Relaxed structures: P4/ncc Sr3SiO5(110) on Pnma YScO3(110)

1 cell of Sr3SiO5(110) on 2 of YScO3(110), with [1-10] along [1-10]; the film is strained by +0.4% and −0.2% in the plane and +0.0% along its normal. The learned potential PET-MAD placed the film on the substrate, for up to three pairs of terminations. DFT then relaxed up to 6 Å on each side of the interface, with the rest of the substrate held and the rest of the film rigid, and the same atoms of each slab alone.

The interface (O176Sc32Si16Sr48Y32), relaxed in r2SCAN+rVV10:
304
Lattice="0 9.7409 0 -10.8338 0 0 0 0 53.76" pbc="T T F"
O -10.13 5.636 7.166
O -4.713 5.636 7.166
Y -8.175 5.24 7.732
Y -2.758 5.24 7.732
O -7.39 7.277 7.697
O -1.973 7.277 7.697
O -6.933 3.228 7.876
O -1.516 3.228 7.876
Sc -5.58 6.801 8.415
Sc -0.163 6.801 8.415
Sc -8.261 2.067 8.695
Sc -2.844 2.067 8.695
O -9.495 0.5 8.915
O -4.078 0.5 8.915
O -9.041 3.787 9.385
O -3.624 3.787 9.385
Y -8.155 8.495 9.397
Y -2.738 8.495 9.397
O -6.566 5.472 9.649
O -1.149 5.472 9.649
O -9.281 6.61 9.75
O -3.864 6.61 9.75
Y -5.745 3.46 9.81
Y -0.328 3.46 9.81
O -6.051 8.318 9.911
O -0.634 8.318 9.911
O -7.02 1.438 10.118
O -1.603 1.438 10.118
Sc -10.714 0.326 10.673
Sc -5.297 0.326 10.673
Sc -8.237 5.182 10.848
Sc -2.82 5.182 10.848
O -9.135 8.982 11.408
O -3.718 8.982 11.408
O -10.085 2.133 11.565
O -4.668 2.133 11.565
Y -10.758 7.031 11.643
Y -5.341 7.031 11.643
O -7.115 3.709 11.854
O -1.698 3.709 11.854
O -9.825 5.007 12.084
O -4.408 5.007 12.084
Y -7.987 1.656 12.225
Y -2.57 1.656 12.225
O -7.456 6.596 12.192
O -2.039 6.596 12.192
O -6.439 9.485 12.475
O -1.022 9.485 12.475
Sc -5.417 3.511 13.083
Sc 0 3.511 13.083
Sc -8.125 8.382 13.083
Sc -2.708 8.382 13.083
O -9.809 7.305 13.664
O -4.392 7.305 13.664
Y -8.228 5.322 13.946
Y -2.811 5.322 13.946
O -8.827 0.429 13.976
O -3.41 0.429 13.976
O -6.442 2.051 14.193
O -1.025 2.051 14.193
O -9.151 3.296 14.287
O -3.734 3.296 14.287
Y -5.519 0.025 14.535
Y -0.103 0.025 14.535
O -6.119 4.917 14.504
O -0.702 4.917 14.504
O -7.1 7.782 14.817
O -1.683 7.782 14.817
Sc -8.125 1.835 15.397
Sc -2.708 1.835 15.397
Sc -5.417 6.705 15.397
Sc 0 6.705 15.397
O -9.151 5.629 15.977
O -3.734 5.629 15.977
Y -10.731 3.646 16.26
Y -5.314 3.646 16.26
O -10.132 8.494 16.29
O -4.715 8.494 16.29
O -7.1 0.374 16.507
O -1.683 0.374 16.507
O -9.809 1.619 16.601
O -4.392 1.619 16.601
O -7.423 3.241 16.818
O -2.006 3.241 16.818
Y -8.023 8.089 16.849
Y -2.606 8.089 16.849
O -6.442 6.106 17.131
O -1.025 6.106 17.131
Sc -5.417 0.159 17.711
Sc 0 0.159 17.711
Sc -8.125 5.029 17.711
Sc -2.708 5.029 17.711
O -9.809 3.952 18.291
O -4.392 3.952 18.291
Y -8.228 1.969 18.574
Y -2.811 1.969 18.574
O -8.827 6.817 18.604
O -3.41 6.817 18.604
O -6.442 8.439 18.821
O -1.025 8.439 18.821
O -9.151 9.684 18.915
O -3.734 9.684 18.915
O -6.119 1.565 19.132
O -0.702 1.565 19.132
Y -5.519 6.413 19.163
Y -0.103 6.413 19.163
O -7.1 4.43 19.445
O -1.683 4.43 19.445
Sc -5.417 3.353 20.025
Sc 0 3.353 20.025
Sc -8.125 8.223 20.025
Sc -2.708 8.223 20.025
O -3.742 2.262 20.625
O -9.164 2.267 20.653
Y -10.711 0.339 20.911
Y -5.3 0.361 20.923
O -10.192 5.098 21.014
O -4.797 5.141 20.966
O -7.142 6.75 21.081
O -1.718 6.757 21.084
O -9.847 8.004 21.284
O -4.437 8.019 21.272
Y -8.03 4.701 21.433
Y -2.649 4.703 21.408
O -6.435 2.671 21.637
O -1.079 2.696 21.584
O -7.383 9.574 21.555
O -1.968 9.593 21.561
Sc -2.633 1.659 22.436
Sc -5.587 6.562 22.379
Sc -0.151 6.555 22.405
Sc -8.024 1.62 22.451
O -9.79 0.63 23.001
O -4.369 0.644 23.033
O -3.349 3.433 23.139
O -8.653 3.429 23.167
O -1.223 5.031 23.246
Y -3.051 8.255 23.183
O -6.6 5.066 23.316
Y -8.459 8.28 23.268
Y -10.77 3.234 23.375
Y -5.443 3.174 23.566
O -9.296 6.259 23.62
O -3.913 6.251 23.572
O -1.012 7.797 23.945
O -6.414 7.847 24.006
O -1.343 1.645 24.105
O -6.846 1.538 24.175
Sc -2.866 4.859 24.588
Sc -0.293 9.599 24.587
Sc -8.253 4.822 24.666
Sc -5.612 9.675 24.681
O -3.994 8.496 25.068
O -9.491 8.571 25.137
O -10.075 4.266 25.334
O -4.613 4.258 25.409
Y -5.362 6.424 25.646
Y -10.782 6.362 25.785
O -7.079 5.171 26.241
O -1.724 5.241 26.165
Sr -1.079 2.715 26.333
O -0.764 0.227 26.471
O -5.667 0.488 26.56
Sr -6.067 2.836 27.02
Sr -3.293 9.586 27.008
Sr -9.104 0.164 27.07
O -2.921 2.241 27.729
O -4.588 7.105 27.653
O -10.235 2.467 27.94
O -7.967 7.885 27.883
O -10.297 6.495 28.023
O -7.854 1.534 28.73
Si -9.217 7.459 28.839
O -4.905 3.69 29.008
Sr -0.941 4.6 29.022
Sr -6.629 5.644 29.013
Sr -6.273 9.31 28.96
Si -9.103 2.551 29.117
Si -3.73 2.551 29.117
Si -3.747 7.229 29.077
O -2.784 8.557 29.129
Sr -1.016 0.723 29.208
O -10.052 8.816 29.27
O -8.385 3.968 29.38
O -4.54 1.196 29.526
O -2.8 5.998 29.495
O -2.565 2.91 30.207
O -8.538 6.852 30.194
O -4.948 7.443 30.187
O -9.979 2.1 30.429
Sr -6.451 2.516 30.825
Sr -1.02 7.427 30.811
O -6.742 0.005 31.432
O -0.645 4.979 31.394
O -1.306 0.106 31.527
Sr -3.762 4.921 31.482
O -6.256 4.96 31.501
Sr -3.794 9.694 31.517
Sr -9.197 0.031 31.553
Sr -9.052 4.904 31.598
Sr -0.991 2.547 32.091
Sr -6.516 7.356 32.066
O -4.724 2.238 32.652
O -8.155 2.76 32.654
O -2.734 7.13 32.656
O -10.149 7.614 32.658
O -10.148 1.228 33.679
O -2.736 3.774 33.677
O -8.154 6.104 33.668
O -4.728 8.639 33.672
Sr -6.43 0.688 33.929
Si -9.148 2.499 33.926
Si -3.733 2.501 33.924
Sr -6.451 4.312 33.93
Sr -1.014 5.559 33.93
Si -9.15 7.371 33.931
Si -3.732 7.371 33.931
Sr -1.033 9.181 33.928
O -2.735 1.235 34.188
O -10.143 3.767 34.187
O -4.732 6.1 34.177
O -8.15 8.642 34.178
O -8.151 2.258 35.201
O -4.731 2.743 35.198
O -10.142 7.112 35.204
O -2.738 7.63 35.203
Sr -1.022 2.499 35.739
Sr -6.44 7.37 35.743
Sr -9.088 0.08 36.363
O -6.143 0.059 36.37
Sr -3.672 0.081 36.372
O -0.724 0.058 36.368
Sr -9.21 4.917 36.372
O -6.738 4.94 36.369
Sr -3.793 4.915 36.363
O -1.322 4.942 36.368
Sr -6.44 2.499 36.999
Sr -1.024 7.37 36.995
O -2.734 2.259 37.536
O -10.149 2.744 37.538
O -4.724 7.109 37.532
O -8.155 7.631 37.534
O -8.154 1.233 38.548
O -4.728 3.768 38.552
O -10.148 6.099 38.559
O -2.736 8.645 38.557
Sr -1.014 0.689 38.81
Si -9.15 2.5 38.811
Si -3.732 2.5 38.811
Sr -1.033 4.311 38.808
Sr -6.43 5.559 38.809
Si -9.148 7.37 38.806
Si -3.733 7.371 38.804
Sr -6.451 9.182 38.81
O -4.732 1.229 39.057
O -8.15 3.772 39.058
O -2.735 6.106 39.068
O -10.143 8.638 39.066
O -10.142 2.241 40.084
O -2.738 2.76 40.082
O -8.151 7.128 40.081
O -4.731 7.613 40.078
Sr -6.44 2.499 40.623
Sr -1.022 7.369 40.619
Sr -9.213 0.05 41.187
O -1.218 0.003 41.181
Sr -3.655 4.976 41.207
O -0.796 4.973 41.234
O -6.75 0.052 41.268
Sr -3.776 0.08 41.285
Sr -9.112 4.913 41.308
O -6.107 4.981 41.287
Sr -1.024 2.514 41.91
Sr -6.453 7.397 41.885
O -8.081 2.738 42.342
O -4.862 2.237 42.373
O -2.725 7.25 42.513
O -10.138 7.567 42.62
O -10.04 1.184 43.255
O -2.663 1.213 43.379
O -2.942 3.825 43.376
O -4.846 8.632 43.534
Sr -0.99 9.305 43.543
Si -3.733 2.396 43.561
Si -9.158 2.505 43.569
O -10.15 3.802 43.639
Sr -6.333 4.205 43.645
O -8.102 6.011 43.555
Sr -6.531 0.758 43.684
Sr -1.093 5.421 43.697
Si -9.083 7.313 43.842
Si -3.671 7.523 43.824
O -8.004 8.519 44.047
O -4.546 6.185 44.223
O -8.192 2.49 44.876
O -4.648 2.456 44.904
O -2.63 7.938 45.022
O -9.979 6.979 45.194
Sr -6.35 7.304 45.441
Sr -8.894 4.626 45.772
Sr -3.916 4.495 45.92
O -6.589 5.165 46.07
O -1.638 5.142 46.216
Sr -1.095 7.185 46.608
